Relaxed structures: P-4m2 HgCdTe2(001) [zincblende (100)] on Fd-3m Ge(100)

4 cells of HgCdTe2(001) on 5 of Ge(100), with [010] along [01-3]; the film is strained by −2.9% and −2.9% in the plane and +4.2% along its normal. The learned potential PET-MAD placed the film on the substrate, for up to three pairs of terminations. DFT then relaxed up to 6 Å on each side of the interface, with the rest of the substrate held and the rest of the film rigid, and the same atoms of each slab alone.

The strained slab of P-4m2 HgCdTe2(001) [zincblende (100)] alone (16 Cd, 16 Hg and 32 Te atoms), relaxed in r2SCAN+rVV10:
64
Lattice="4.0008 8.0016 0 -8.0016 4.0008 0 0 0 38.4" pbc="T T F"
Hg -6.641 6.524 7.072
Hg -0.64 8.525 7.073
Te -3.457 2.89 7.206
Te -7.826 4.158 7.205
Te -1.825 6.159 7.205
Te -5.458 8.892 7.206
Cd -1.642 1.521 8.954
Cd -5.643 3.522 8.953
Cd 0.358 5.522 8.952
Cd -3.643 7.523 8.954
Te -0.622 3.512 10.666
Te -4.657 5.529 10.666
Te 1.344 7.529 10.666
Te -2.623 9.514 10.666
Hg -2.639 4.521 12.368
Hg -6.639 6.521 12.368
Hg -0.638 8.521 12.368
Hg -4.639 10.522 12.368
Te -3.639 2.52 14.083
Te -7.64 4.521 14.083
Te -1.639 6.521 14.083
Te -5.639 8.521 14.083
Cd -1.639 1.52 15.784
Cd -5.639 3.52 15.784
Cd 0.362 5.521 15.784
Cd -3.639 7.521 15.784
Te -0.638 3.52 17.485
Te -4.639 5.521 17.485
Te 1.362 7.521 17.485
Te -2.639 9.522 17.485
Hg -2.639 4.521 19.2
Hg -6.639 6.521 19.2
Hg -0.638 8.521 19.2
Hg -4.639 10.522 19.2
Te -3.639 2.52 20.915
Te -7.64 4.521 20.915
Te -1.639 6.521 20.915
Te -5.639 8.521 20.915
Cd -1.639 1.52 22.616
Cd -5.639 3.52 22.616
Cd 0.362 5.521 22.616
Cd -3.639 7.521 22.616
Te -0.638 3.52 24.317
Te -4.639 5.521 24.317
Te 1.362 7.521 24.317
Te -2.639 9.522 24.317
Hg -2.639 4.521 26.032
Hg -6.639 6.521 26.032
Hg -0.638 8.521 26.032
Hg -4.639 10.522 26.032
Te -3.633 2.534 27.745
Te -7.649 4.509 27.747
Te -1.648 6.51 27.747
Te -5.633 8.535 27.745
Cd -1.635 1.53 29.449
Cd -5.638 3.526 29.446
Cd 0.363 5.526 29.446
Cd -3.636 7.531 29.449
Te -0.288 3.353 31.213
Te -4.994 5.703 31.199
Te 1.008 7.704 31.199
Te -2.289 9.354 31.213
Hg -2.648 4.516 31.333
Hg -4.648 10.517 31.333
